Relaxed structures from a DFT study of the L12 Al3Sc(111) / about 10 Å of melt-quenched TaN / L12 Al3Sc(111) junction

They can include metastable forms and reference structures, such as a clean host or a free molecule. Learned potentials proposed many of the starting structures, and made any amorphous part.

The stack (90 Al, 36 N, 30 Sc and 36 Ta atoms), relaxed in r2SCAN under constraints:
192
Lattice="10.0101 0 0 -5.005 8.669 0 0 0 45" pbc="T T F"
Al 1.668 0 6.5
Sc 6.673 0 6.5
Al -0.834 1.445 6.5
Al 4.171 1.445 6.5
Sc 1.668 2.89 6.5
Al 6.673 2.89 6.5
Al -0.834 4.335 6.5
Al 4.171 4.335 6.5
Sc -3.337 5.779 6.5
Al 1.668 5.779 6.5
Al -0.834 7.224 6.5
Al 4.171 7.224 6.5
Sc 3.337 0 8.859
Al 8.342 0 8.859
Al 0.834 1.445 8.859
Al 5.839 1.445 8.859
Sc -1.668 2.89 8.859
Al 3.337 2.89 8.859
Al 0.834 4.335 8.859
Al 5.839 4.335 8.859
Al -1.668 5.779 8.859
Sc 3.337 5.779 8.859
Al -4.171 7.224 8.859
Al 0.834 7.224 8.859
Al 5.019 0.005 11.217
Al 2.498 1.446 11.204
Al 7.513 1.443 11.242
Al -0.026 2.887 11.233
Sc 5.007 2.897 11.242
Al -2.496 4.335 11.217
Al 2.496 4.337 11.226
Al 4.995 5.786 11.239
Al -2.5 7.227 11.213
Sc 0.009 5.785 11.255
Al 2.515 7.217 11.252
Sc 4.995 8.663 11.261
Sc 6.693 0.005 13.642
Al 4.186 1.504 13.565
Sc 1.619 2.835 13.551
Al 6.7 2.908 13.559
Al -0.836 4.324 13.586
Al 4.138 4.364 13.616
Sc -3.296 5.794 13.581
Al 1.694 5.762 13.645
Al -0.802 7.219 13.592
Al -3.364 8.663 13.56
Al 9.158 1.433 13.676
Al 4.167 7.201 13.731
Sc 3.364 0.114 15.777
Al 3.329 2.933 15.82
Al 5.835 1.435 15.924
Al 0.781 4.236 15.878
Al 5.685 4.423 15.878
Al -1.666 5.906 15.974
Al -4.089 7.207 15.987
Al 0.687 7.226 16.047
Sc 8.181 3.042 16.085
Al 8.359 0.06 16.259
Al 0.716 1.342 16.307
Sc 3.14 5.77 16.329
N 6.141 2.967 17.088
N 5.146 0.112 17.244
N 5.312 5.694 17.235
Ta 2.05 3.144 18.168
Ta -0.119 5.168 18.18
N 0.996 1.424 18.255
N 2.901 6.168 18.418
Ta -1.697 7.806 18.449
N 8.418 0.284 18.512
Ta 4.635 7.224 18.468
Ta 4.985 1.851 18.556
Ta 1.619 7.769 18.582
Ta 6.188 4.388 18.737
N -1.783 4.091 18.873
Ta -0.766 2.108 18.951
N 3.843 3.599 19.198
N -0.187 6.894 19.346
N -3.389 7.197 19.29
N 3.409 0.816 19.521
N 0.9 4.21 19.702
N 6.202 0.689 19.834
Ta 1.425 0.537 20.189
Ta 2.723 5.174 20.25
Ta 8.381 0.232 20.817
N 6.22 4.388 20.775
N 2.139 7.147 20.788
Ta 3.553 2.377 20.88
Ta -1.743 4.469 20.953
N 8.507 2.381 21.078
Ta 5.567 6.504 21.068
Ta 6.29 2.215 21.165
Ta 0.219 7.806 21.219
Ta 0.753 2.868 21.48
N -0.998 6.164 21.763
N -3.186 8.14 21.943
N 4.638 0.962 21.991
N 4.029 5.366 21.991
Ta 5.81 4.494 22.925
Ta 2.757 6.872 22.856
Ta 2.846 4.044 23.092
Ta 5.048 8.538 23.074
Ta 2.715 1.072 23.16
Ta 0.145 5.227 23.213
Ta -2.405 6.725 23.179
N 0.776 7.414 23.18
N 0.669 1.825 23.399
Ta 8.537 2.442 23.373
Ta 5.925 0.772 23.728
N 1.874 5.443 24.342
N 4.183 7.209 24.39
N 4.3 1.39 24.573
N -0.701 3.932 24.587
N 4.477 4.142 24.559
N 6.79 5.395 24.594
N 7.211 1.863 24.993
Ta 0.908 7.097 25.375
Ta 0.892 1.438 25.492
Ta 6.327 3.549 25.533
Ta 8.269 0.194 25.604
Ta 3.471 5.74 25.633
Ta -4.043 7.193 25.563
Ta -1.544 8.485 25.649
Ta 3.436 2.736 25.726
Ta -1.457 5.542 25.739
Ta 0.989 4.172 25.819
N 2.588 7.193 26.935
N 5.011 8.569 26.934
N 5.075 5.74 26.978
N 2.68 1.297 27.085
N 5.039 2.81 27.114
N 7.555 4.17 27.12
N -2.43 6.948 27.081
Al -0.696 7.128 28.017
Al 4.368 1.242 28.114
Al -0.737 1.276 28.116
Al 1.657 2.724 28.076
Al -0.747 4.015 28.064
Al 4.271 4.269 28.136
Al 6.651 5.576 28.104
Al 4.202 7.105 28.111
Al 1.705 8.49 28.08
Sc 1.641 5.598 28.251
Sc -3.231 8.528 28.303
Sc 6.791 2.629 28.399
Sc 0.031 2.653 30.541
Sc 0.042 8.471 30.476
Al 2.545 4.089 30.569
Al -0.027 5.55 30.567
Sc 5.049 5.568 30.568
Al -2.459 6.999 30.648
Al 2.535 7.011 30.591
Al 5.02 8.448 30.619
Al 2.552 1.248 30.681
Al 7.566 1.195 30.699
Al 5.024 2.681 30.67
Al 7.556 4.129 30.68
Al 0.873 1.226 32.979
Al 5.873 1.229 32.975
Sc 3.365 2.688 32.981
Al 8.382 2.667 32.99
Al 0.869 4.123 32.965
Al 5.88 4.117 32.986
Sc -1.627 5.562 32.978
Al 3.368 5.563 32.966
Al 0.866 7.006 32.954
Al 5.884 7.011 32.972
Sc 3.376 8.436 32.977
Al -1.62 8.459 32.974
Al 4.206 1.228 35.354
Al 9.211 1.228 35.354
Al 1.704 2.673 35.354
Sc 6.709 2.673 35.354
Al -0.799 4.118 35.354
Al 4.206 4.118 35.354
Sc 1.704 5.563 35.354
Al 6.709 5.563 35.354
Al -0.799 7.008 35.354
Al 4.206 7.008 35.354
Sc -3.301 8.453 35.354
Al 1.704 8.453 35.354
Al 2.538 1.228 37.713
Al 7.543 1.228 37.713
Sc 0.035 2.673 37.713
Al 5.04 2.673 37.713
Al 2.538 4.118 37.713
Al 7.543 4.118 37.713
Al 0.035 5.563 37.713
Sc 5.04 5.563 37.713
Al -2.467 7.008 37.713
Al 2.538 7.008 37.713
Sc 0.035 8.453 37.713
Al 5.04 8.453 37.713

The stack (90 Al, 36 N, 30 Sc and 36 Ta atoms), relaxed in r2SCAN under constraints:
192
Lattice="10.0101 0 0 -5.005 8.669 0 0 0 45" pbc="T T F"
Al 1.668 0 6.5
Sc 6.673 0 6.5
Al -0.834 1.445 6.5
Al 4.171 1.445 6.5
Sc 1.668 2.89 6.5
Al 6.673 2.89 6.5
Al -0.834 4.335 6.5
Al 4.171 4.335 6.5
Sc -3.337 5.779 6.5
Al 1.668 5.779 6.5
Al -0.834 7.224 6.5
Al 4.171 7.224 6.5
Sc 3.337 0 8.859
Al 8.342 0 8.859
Al 0.834 1.445 8.859
Al 5.839 1.445 8.859
Sc -1.668 2.89 8.859
Al 3.337 2.89 8.859
Al 0.834 4.335 8.859
Al 5.839 4.335 8.859
Al -1.668 5.779 8.859
Sc 3.337 5.779 8.859
Al -4.171 7.224 8.859
Al 0.834 7.224 8.859
Al 4.994 0.002 11.228
Al 7.507 1.431 11.206
Al 2.499 1.451 11.239
Al 0.004 2.893 11.237
Sc 5.006 2.885 11.248
Al -2.492 4.327 11.215
Al 2.5 4.329 11.236
Al 5.01 5.775 11.21
Al -2.499 7.229 11.218
Al 2.506 7.211 11.235
Sc 5.004 8.661 11.239
Sc 0.004 5.79 11.268
Al 1.678 0.01 13.59
Al 9.183 1.4 13.578
Al 4.158 1.461 13.626
Al 6.671 2.87 13.565
Al 4.169 4.325 13.576
Al -0.817 4.389 13.605
Sc -3.325 5.761 13.562
Al 1.692 5.799 13.647
Al 4.173 7.227 13.593
Al -0.861 7.252 13.626
Sc 1.646 8.657 13.596
Sc 1.651 2.919 13.664
Sc -1.653 2.886 15.831
Al -4.126 7.207 15.835
Sc 3.502 5.767 15.941
Sc 3.288 0.106 16.009
Al 5.895 1.328 15.991
Al 0.828 1.4 15.961
Al 5.811 4.151 15.967
Al 0.989 7.19 16.027
Al 3.328 2.935 16.088
Al 0.734 4.422 16.114
Al 3.453 8.646 16.095
Al -1.802 5.823 16.15
N -0.141 6.045 16.978
N 7.538 1.394 17.125
N 7.408 4.349 17.057
N 2.535 7.276 17.155
N -2.715 7.232 17.323
N 4.936 0.495 17.541
N -0.077 3.404 17.524
Ta -4.323 8.461 18.303
Ta 6.319 5.534 18.413
Ta 5.046 2.493 18.524
Ta 6.795 0.013 18.608
Ta 1.669 2.575 18.57
Ta 8.272 2.664 18.668
N 2.036 4.788 18.711
Ta -1.121 7.839 18.801
Ta 3.416 6.33 18.885
Ta 0.07 5.062 18.951
N 2.329 0.502 19.28
N -0.104 1.481 19.386
N 6.529 3.582 19.37
N 0.673 7.101 19.367
N 3.527 3.005 19.593
N -2.025 6.067 19.672
N 5.171 6.981 19.856
Ta 8.879 0.123 20.594
Ta 2.43 4.33 20.846
Ta 3.236 1.525 20.898
Ta -2.291 4.463 20.876
Ta -3.063 7.643 20.851
Ta 0.168 2.71 21.099
N 0.206 4.936 21.068
N -0.964 8.286 21.147
Ta 1.446 6.984 21.227
Ta 6.323 1.189 21.309
N 8.147 2.074 21.501
Ta 4.398 6.156 21.661
N 5.828 4.657 21.814
N 1.369 0.919 21.852
Ta 5.059 3.171 22.879
Ta -0.162 5.025 23.08
Ta -0.829 8.107 23.127
N 5.92 1.049 23.341
Ta 2.01 2.44 23.301
N 0.037 3.025 23.318
N 0.988 6.829 23.292
Ta -4.48 8.331 23.265
Ta -3.216 5.71 23.375
Ta 8.146 2.402 23.695
N 4.447 6.523 23.722
Ta 2.728 8.191 23.707
Ta 2.689 5.358 23.923
N 3.371 0.851 24.316
N 3.624 3.551 24.278
N 6.654 3.692 24.337
N -1.38 6.449 24.275
N 7.736 0.957 25.291
Ta 5.518 0.873 25.395
Ta 0.51 6.593 25.462
Ta -2.322 7.987 25.564
Ta -0.23 0.762 25.742
Ta 0.421 3.618 25.684
Ta 5.179 3.804 25.746
Ta -2.11 5.017 25.657
Ta 5.043 6.621 25.716
Ta 2.896 2.256 25.778
N 3.731 0.707 26.942
N -1.333 6.616 26.913
N 1.116 8.093 26.928
N 6.072 2.237 27.027
N 6.22 5.19 27.045
N -3.901 8.024 26.994
N 1.08 5.159 27.06
Al 7.413 0.841 27.308
Al 4.417 2.288 28.043
Al 2.127 3.817 27.976
Al -0.496 8.017 28.013
Al -0.54 5.165 28.098
Al -2.976 6.601 28.123
Sc 2.112 6.675 28.118
Al -0.468 2.388 28.164
Al 4.573 5.222 28.24
Al 4.572 8.023 28.22
Sc 1.91 0.944 28.258
Sc 6.954 3.571 28.338
Sc 8.611 0.88 30.465
Sc 3.647 3.758 30.494
Sc -1.361 6.661 30.529
Al 1.119 8.117 30.545
Al 3.639 0.874 30.567
Al 1.101 2.37 30.572
Al -1.351 3.756 30.599
Al 1.147 5.213 30.572
Al 6.136 5.233 30.603
Al 3.632 6.662 30.619
Al -3.872 8.101 30.592
Al 6.113 2.282 30.673
Al 0.286 0.878 32.92
Sc 5.28 0.863 32.943
Al 2.79 2.321 32.929
Al 7.8 2.304 32.941
Sc 0.29 3.767 32.928
Al 5.296 3.76 32.935
Al -2.202 5.213 32.942
Al 2.798 5.205 32.933
Al 0.311 6.654 32.914
Sc 5.303 6.657 32.933
Al -2.209 8.094 32.936
Al 2.788 8.099 32.921
Sc 1.96 0.875 35.309
Al 6.965 0.875 35.309
Al -0.542 2.32 35.309
Al 4.463 2.32 35.309
Al 1.96 3.765 35.309
Sc 6.965 3.765 35.309
Al -0.542 5.21 35.309
Al 4.463 5.21 35.309
Al -3.045 6.654 35.309
Sc 1.96 6.654 35.309
Al -0.542 8.099 35.309
Al 4.463 8.099 35.309
Al 3.628 0.875 37.668
Sc 8.633 0.875 37.668
Al 1.126 2.32 37.668
Al 6.131 2.32 37.668
Al -1.377 3.765 37.668
Sc 3.628 3.765 37.668
Al 1.126 5.21 37.668
Al 6.131 5.21 37.668
Sc -1.377 6.654 37.668
Al 3.628 6.654 37.668
Al -3.879 8.099 37.668
Al 1.126 8.099 37.668

The stack (90 Al, 36 N, 30 Sc and 36 Ta atoms), relaxed in r2SCAN under constraints:
192
Lattice="10.0101 0 0 -5.005 8.669 0 0 0 45" pbc="T T F"
Al 1.668 0 6.5
Sc 6.673 0 6.5
Al -0.834 1.445 6.5
Al 4.171 1.445 6.5
Sc 1.668 2.89 6.5
Al 6.673 2.89 6.5
Al -0.834 4.335 6.5
Al 4.171 4.335 6.5
Sc -3.337 5.779 6.5
Al 1.668 5.779 6.5
Al -0.834 7.224 6.5
Al 4.171 7.224 6.5
Sc 3.337 0 8.859
Al 8.342 0 8.859
Al 0.834 1.445 8.859
Al 5.839 1.445 8.859
Sc -1.668 2.89 8.859
Al 3.337 2.89 8.859
Al 0.834 4.335 8.859
Al 5.839 4.335 8.859
Al -1.668 5.779 8.859
Sc 3.337 5.779 8.859
Al -4.171 7.224 8.859
Al 0.834 7.224 8.859
Al 5.003 0.006 11.234
Al 2.516 1.433 11.248
Al 7.513 1.448 11.234
Al 0.007 2.888 11.228
Sc 4.994 2.886 11.25
Al 2.499 4.336 11.232
Al 7.52 4.311 11.236
Sc -0.001 5.78 11.244
Al 4.989 5.779 11.215
Al -2.498 7.24 11.228
Al 2.493 7.22 11.239
Sc 0.003 0.015 11.254
Al 4.151 7.187 13.54
Al 1.686 0.002 13.634
Sc 6.68 0.016 13.635
Sc 1.683 2.897 13.632
Al 6.671 2.864 13.602
Al -0.824 4.321 13.591
Al 4.119 4.318 13.604
Sc 6.65 5.759 13.556
Al -0.843 7.281 13.585
Al 4.182 1.434 13.666
Al -0.789 1.451 13.672
Al 1.609 5.773 13.652
Al -1.67 5.889 15.733
Al 5.79 4.373 15.778
Al 5.805 7.212 15.864
Al 0.797 7.335 15.891
Al 3.45 8.632 15.853
Al 0.888 1.369 16.025
Al 3.274 2.778 16.026
Sc -1.577 2.848 16.165
Sc 3.233 5.668 16.16
Sc -1.757 8.644 16.501
Al 6.045 1.356 16.651
Al 0.778 4.362 17.025
N 4.274 7.321 16.993
N 6.495 3.216 17.062
N -1.06 4.97 17.232
N 7.8 0.978 17.314
N 0.199 2.574 17.343
N 4.245 1.614 17.437
N 1.498 6.21 17.401
N 2.736 3.951 17.519
Ta 4.75 3.467 18.322
N 5.734 5.437 18.325
Ta -0.324 6.692 18.341
Ta 7.462 4.389 18.532
Ta 2.596 7.904 18.476
N -2.154 7.636 18.587
Ta -4.315 7.66 18.602
Ta 1.855 2.359 18.681
Ta -0.911 1.696 18.972
Ta 2.397 5.19 19.294
N 0.718 8.411 19.281
N 3.863 6.68 19.547
Ta 3.861 0.613 19.6
N -1.263 3.549 19.8
N 6.092 3.327 19.928
Ta 5.219 5.401 20.428
Ta -2.218 6.812 20.612
Ta 6.653 1.057 20.658
Ta 0.432 3.89 20.822
Ta 1.097 0.986 21.044
N 8.861 1.252 21.028
Ta 0.636 6.924 20.953
Ta 3.416 3.131 21.134
Ta 3.648 7.828 21.231
N 4.651 1.515 21.374
Ta 7.43 3.997 21.445
N -0.859 5.438 21.492
N 6.615 5.742 22.055
N 4.272 6.152 22.235
Ta -1.21 8.618 22.564
Ta 8.683 1.829 22.94
Ta -4.06 7.518 22.894
Ta 2.404 5.431 23.048
N 1.908 0.82 23.054
Ta 5.722 2.167 23.083
N 3.525 3.43 23.176
Ta 1.366 2.833 23.386
Ta -0.544 5.321 23.445
N 3.924 8.5 23.446
Ta 5.249 4.882 23.541
Ta 1.827 8.145 23.501
N -2.03 7.312 24.006
N 5.087 0.481 24.165
N -0.464 3.394 24.326
N 0.935 6.366 24.432
N 3.714 5.504 24.893
N 5.534 3.155 24.992
Ta 7.585 3.692 25.048
Ta 1.865 0.505 25.11
Ta 4.302 7.518 25.32
Ta 3.36 3.47 25.371
Ta -2.991 6.321 25.472
Ta -0.45 7.568 25.471
Ta 6.191 1.292 25.848
N 2.41 8.324 25.75
Ta 0.264 2.584 26.103
Ta 2.08 6.058 26.122
N 0.231 0.48 26.437
N 8.115 2.271 26.512
N 1.688 4.087 26.538
N -2.225 8.025 26.751
N -2.571 4.812 26.898
N 5.42 6.529 27.039
N 0.281 6.497 27.19
Al 3.624 1.017 27.256
Sc 8.429 0.603 27.732
Al 5.709 4.726 27.681
Al -3.88 8.118 27.839
Al -1.779 3.478 28.035
Al 0.647 4.717 28.111
Sc -1.605 6.378 28.127
Al 3.822 6.407 28.222
Al 0.832 8.033 28.191
Sc 3.17 3.552 28.344
Al 5.747 2.077 28.449
Al 0.842 2.023 28.688
Al -0.806 4.901 30.545
Sc 1.763 6.324 30.506
Al -3.277 6.356 30.537
Al 4.232 7.834 30.504
Sc 1.754 0.511 30.642
Al 6.761 0.57 30.589
Al -0.861 1.963 30.635
Al 4.195 2.022 30.633
Sc 6.706 3.488 30.593
Al 4.253 4.933 30.592
Al -0.738 7.795 30.567
Al 1.722 3.461 30.706
Sc 5.045 0.576 32.949
Al 0.054 6.362 32.94
Sc 5.061 6.368 32.931
Al 2.55 7.798 32.939
Al 0.03 0.577 32.972
Al 2.536 2.015 33.004
Al 7.542 2.021 32.974
Sc 0.031 3.474 32.964
Al 5.044 3.472 32.962
Al -2.453 4.924 32.958
Al 2.545 4.937 32.975
Al -2.446 7.782 32.977
Al 3.382 0.578 35.337
Sc 8.387 0.578 35.337
Al 0.879 2.023 35.337
Al 5.884 2.023 35.337
Al -1.623 3.468 35.337
Sc 3.382 3.468 35.337
Al 0.879 4.913 35.337
Al 5.884 4.913 35.337
Sc -1.623 6.357 35.337
Al 3.382 6.357 35.337
Al -4.126 7.802 35.337
Al 0.879 7.802 35.337
Sc 1.714 0.578 37.696
Al 6.719 0.578 37.696
Al -0.789 2.023 37.696
Al 4.216 2.023 37.696
Al 1.714 3.468 37.696
Sc 6.719 3.468 37.696
Al -0.789 4.913 37.696
Al 4.216 4.913 37.696
Al -3.292 6.357 37.696
Sc 1.714 6.357 37.696
Al -0.789 7.802 37.696
Al 4.216 7.802 37.696

One of the parted halves (54 Al, 36 N, 18 Sc and 36 Ta atoms), relaxed in r2SCAN with the first 24 atoms held:
144
Lattice="10.0101 0 0 -5.005 8.669 0 0 0 45" pbc="T T F"
Al 1.668 0 6.5
Sc 6.673 0 6.5
Al -0.834 1.445 6.5
Al 4.171 1.445 6.5
Sc 1.668 2.89 6.5
Al 6.673 2.89 6.5
Al -0.834 4.335 6.5
Al 4.171 4.335 6.5
Sc -3.337 5.779 6.5
Al 1.668 5.779 6.5
Al -0.834 7.224 6.5
Al 4.171 7.224 6.5
Sc 3.337 0 8.859
Al 8.342 0 8.859
Al 0.834 1.445 8.859
Al 5.839 1.445 8.859
Sc -1.668 2.89 8.859
Al 3.337 2.89 8.859
Al 0.834 4.335 8.859
Al 5.839 4.335 8.859
Al -1.668 5.779 8.859
Sc 3.337 5.779 8.859
Al -4.171 7.224 8.859
Al 0.834 7.224 8.859
Al 5.015 0.005 11.21
Al 2.496 1.446 11.207
Al 7.515 1.448 11.234
Al -0.021 2.888 11.233
Sc 5.006 2.898 11.246
Al -2.493 4.333 11.223
Al 2.496 4.336 11.229
Al 5 5.782 11.235
Al -2.502 7.225 11.217
Al 2.515 7.213 11.244
Sc 0.008 5.783 11.257
Sc 4.995 8.661 11.261
Sc 6.675 0.012 13.591
Al 4.181 1.51 13.566
Sc 1.622 2.83 13.56
Al 6.702 2.916 13.565
Al -0.828 4.322 13.603
Al 4.142 4.371 13.626
Sc -3.29 5.794 13.585
Al 1.695 5.756 13.645
Al -0.809 7.221 13.594
Al -3.363 8.662 13.568
Al 9.153 1.44 13.658
Al 4.167 7.2 13.73
Sc 3.378 0.133 15.796
Al 3.344 2.949 15.831
Al 5.871 1.439 15.924
Al 0.8 4.224 15.892
Al 5.696 4.44 15.887
Al -1.645 5.909 15.998
Al -4.069 7.211 15.998
Al 0.698 7.224 15.99
Al 8.351 0.01 16.056
Sc 8.202 3.03 16.123
Al 0.687 1.306 16.386
Sc 3.146 5.779 16.375
N 6.173 2.999 17.088
N 5.147 0.145 17.222
N 5.321 5.714 17.247
Ta 2.084 3.146 18.195
Ta -0.042 5.192 18.205
N 1.028 1.429 18.313
Ta 1.709 7.927 18.439
N 2.872 6.228 18.466
Ta 4.673 7.217 18.521
Ta -1.607 7.808 18.477
Ta 5.005 1.895 18.555
Ta 6.271 4.419 18.746
N 8.544 0.254 18.786
N -1.704 4.118 18.903
Ta -0.699 2.148 19.044
N 3.865 3.63 19.231
N -0.005 6.944 19.323
N -3.313 7.195 19.309
N 3.459 0.832 19.537
N 0.959 4.224 19.739
N 6.211 0.708 19.808
Ta 1.508 0.528 20.236
Ta 2.78 5.201 20.298
N 6.282 4.383 20.79
Ta 3.613 2.388 20.905
N 2.278 7.163 20.906
Ta 8.475 0.251 20.958
Ta -1.678 4.484 21.004
N 8.56 2.388 21.129
Ta 5.643 6.484 21.098
Ta 6.35 2.217 21.157
Ta 0.361 7.806 21.228
Ta 0.837 2.873 21.51
N -0.893 6.178 21.764
N 4.72 0.959 21.994
N 4.099 5.339 22.035
N -3.114 8.129 21.984
Ta 2.848 6.845 22.947
Ta 5.892 4.492 22.955
Ta -4.863 8.536 23.132
Ta 2.825 1.064 23.184
Ta 2.903 4.031 23.155
Ta -2.31 6.717 23.2
N 0.858 7.421 23.226
Ta 0.232 5.242 23.252
N 0.795 1.839 23.444
Ta -1.36 2.46 23.417
Ta 6.031 0.781 23.728
N 1.942 5.444 24.419
N 4.273 7.189 24.453
N 4.405 1.387 24.595
N -0.609 3.973 24.63
N 4.569 4.138 24.592
N 6.87 5.39 24.62
N 7.315 1.857 25.003
Ta 0.976 7.115 25.401
Ta 1.02 1.444 25.527
Ta 8.395 0.185 25.594
Ta 6.413 3.538 25.573
Ta -3.947 7.192 25.613
Ta 3.563 5.696 25.709
Ta -1.442 8.502 25.713
Ta 3.577 2.734 25.8
Ta -1.397 5.564 25.8
Ta 1.076 4.17 25.89
N 2.612 7.249 26.903
N -4.917 8.599 26.94
N 5.139 5.794 27.043
N 2.766 1.285 27.084
N -2.409 4.186 27.146
N -2.365 6.982 27.122
N 5.14 2.845 27.195
Al -0.574 1.436 28.053
Al 1.768 2.718 28.149
Al -0.7 4.136 28.137
Al 4.488 1.176 28.152
Al 4.319 4.345 28.248
Al 6.69 5.608 28.178
Al -0.647 7.14 28.168
Al 4.242 7.161 28.16
Al 1.776 8.507 28.164
Sc 1.719 5.665 28.27
Sc -3.158 8.562 28.306
Sc 6.842 2.749 28.503

One of the parted halves (36 Al and 12 Sc atoms), relaxed in r2SCAN with the first 24 atoms held:
48
Lattice="10.0101 0 0 -5.005 8.669 0 0 0 45" pbc="T T F"
Al 4.206 1.228 35.354
Al 9.211 1.228 35.354
Al 1.704 2.673 35.354
Sc 6.709 2.673 35.354
Al -0.799 4.118 35.354
Al 4.206 4.118 35.354
Sc 1.704 5.563 35.354
Al 6.709 5.563 35.354
Al -0.799 7.008 35.354
Al 4.206 7.008 35.354
Sc -3.301 8.453 35.354
Al 1.704 8.453 35.354
Al 2.538 1.228 37.713
Al 7.543 1.228 37.713
Sc 0.035 2.673 37.713
Al 5.04 2.673 37.713
Al 2.538 4.118 37.713
Al 7.543 4.118 37.713
Al 0.035 5.563 37.713
Sc 5.04 5.563 37.713
Al -2.467 7.008 37.713
Al 2.538 7.008 37.713
Sc 0.035 8.453 37.713
Al 5.04 8.453 37.713
Al 2.524 1.202 30.515
Al 7.528 1.255 30.515
Al 5.073 2.673 30.516
Al 2.523 4.144 30.514
Al 7.529 4.092 30.515
Al 0.067 5.563 30.515
Al -2.482 7.033 30.514
Al 2.523 6.982 30.514
Al 5.073 8.452 30.515
Sc 0.036 2.673 30.657
Sc 5.041 5.563 30.657
Sc 0.036 8.452 30.657
Al 0.887 1.2 32.953
Al 5.892 1.257 32.953
Sc 3.374 2.673 32.999
Al 8.348 2.673 32.957
Al 0.887 4.146 32.953
Al 5.892 4.09 32.953
Sc -1.631 5.563 33
Al 3.342 5.563 32.957
Al 0.887 6.979 32.953
Al 5.892 7.036 32.953
Al -1.662 8.453 32.957
Sc 3.374 8.453 32.999

One of the parted halves (54 Al, 36 N, 18 Sc and 36 Ta atoms), relaxed in r2SCAN with the first 24 atoms held:
144
Lattice="10.0101 0 0 -5.005 8.669 0 0 0 45" pbc="T T F"
Al 1.668 0 6.5
Sc 6.673 0 6.5
Al -0.834 1.445 6.5
Al 4.171 1.445 6.5
Sc 1.668 2.89 6.5
Al 6.673 2.89 6.5
Al -0.834 4.335 6.5
Al 4.171 4.335 6.5
Sc -3.337 5.779 6.5
Al 1.668 5.779 6.5
Al -0.834 7.224 6.5
Al 4.171 7.224 6.5
Sc 3.337 0 8.859
Al 8.342 0 8.859
Al 0.834 1.445 8.859
Al 5.839 1.445 8.859
Sc -1.668 2.89 8.859
Al 3.337 2.89 8.859
Al 0.834 4.335 8.859
Al 5.839 4.335 8.859
Al -1.668 5.779 8.859
Sc 3.337 5.779 8.859
Al -4.171 7.224 8.859
Al 0.834 7.224 8.859
Al 5.002 0.001 11.227
Al 2.507 1.432 11.227
Al 7.5 1.435 11.219
Al -0.009 2.889 11.215
Al -2.5 4.331 11.217
Al 2.505 4.342 11.226
Al 5.001 5.778 11.226
Al -2.501 7.221 11.215
Al 2.505 7.214 11.244
Sc 4.998 2.891 11.265
Sc 0.009 5.784 11.258
Sc 5.002 8.658 11.255
Sc 6.643 0.009 13.616
Al 9.163 1.412 13.578
Al 4.163 1.456 13.643
Sc 1.651 2.878 13.552
Al 6.664 2.897 13.587
Al 4.152 4.34 13.633
Al -0.801 4.408 13.591
Sc -3.336 5.778 13.584
Al -0.845 7.247 13.57
Al -3.327 8.661 13.602
Al 1.676 5.799 13.664
Al 4.138 7.219 13.65
Sc -1.618 2.968 15.829
Al 0.89 1.413 15.87
Al 0.894 4.25 15.943
Al 5.82 7.213 15.894
Al 5.891 1.422 16.042
Al 3.318 2.866 16.023
Al 5.798 4.245 16.029
Sc -1.623 8.616 15.999
Al 8.446 0.034 16.12
Sc 3.382 5.721 16.089
Al -1.761 5.804 16.102
Al 0.957 7.137 16.086
N 7.596 1.509 17.135
N 7.398 4.456 17.091
N -0.506 6.698 17.166
N 2.478 7.423 17.177
N -2.981 7.462 17.398
N -0.11 3.778 17.504
N 4.92 0.801 17.645
Ta 0.549 0.069 18.316
Ta 6.209 5.777 18.419
Ta 4.981 2.747 18.534
Ta 1.602 2.844 18.507
Ta 6.776 0.254 18.644
Ta 8.169 2.964 18.623
N 2.038 5.062 18.644
Ta -1.182 8.022 18.767
Ta 0.086 5.361 18.948
Ta 3.426 6.607 18.916
N 2.262 0.709 19.267
N -0.189 1.802 19.342
N 6.45 3.845 19.385
N 0.649 7.395 19.437
N 3.425 3.218 19.558
N -2.063 6.301 19.711
N 5.158 7.23 19.904
Ta 8.965 0.409 20.74
Ta 2.445 4.579 20.817
Ta 3.129 1.76 20.887
Ta -2.449 4.724 20.878
Ta -3.118 7.887 20.884
Ta 0.025 3.07 21.029
N 0.368 5.238 21.024
N -1.049 8.577 21.175
Ta 1.461 7.216 21.287
Ta 6.267 1.36 21.42
N 8.066 2.262 21.565
N 1.1 1.17 21.738
Ta 4.356 6.408 21.719
N 5.731 4.816 21.861
Ta 4.975 3.331 22.937
Ta -0.263 5.301 23.023
Ta -0.983 8.343 23.142
Ta 1.893 2.702 23.215
N -0.047 3.318 23.243
N 5.624 1.179 23.427
Ta -3.307 5.9 23.389
N 0.968 7.016 23.363
Ta -4.362 8.601 23.369
Ta 8.127 2.593 23.73
N 4.505 6.726 23.764
Ta 2.724 8.368 23.755
Ta 2.658 5.595 24.012
N 2.652 0.91 24.106
N 3.536 3.73 24.29
N -1.48 6.626 24.283
N 6.57 3.796 24.412
N 7.671 1.131 25.311
Ta 5.519 1.035 25.486
Ta 0.305 6.733 25.476
Ta 0.364 3.757 25.553
Ta -2.214 5.137 25.645
Ta -2.386 8.123 25.62
Ta 2.795 2.402 25.71
Ta -0.301 0.964 25.839
Ta 5.075 3.982 25.819
Ta 5.088 6.804 25.763
N 3.651 0.867 26.794
N -1.359 6.734 26.97
N 1.087 8.236 27.048
N 6.011 2.404 27.099
N 0.932 5.218 27.142
N 6.197 5.33 27.076
N -3.92 8.197 27.056
Sc 2.485 6.624 27.204
Al 7.395 1.028 27.341
Al 2.088 3.904 27.943
Al -0.723 5.089 27.981
Al -0.579 8.236 27.988
Al 4.332 2.488 28.108
Al -2.932 6.69 28.242
Sc 1.99 1.002 28.34
Al -0.546 2.311 28.427
Sc 6.873 3.711 28.413
Al 4.614 8.171 28.368
Al 4.541 5.284 28.494
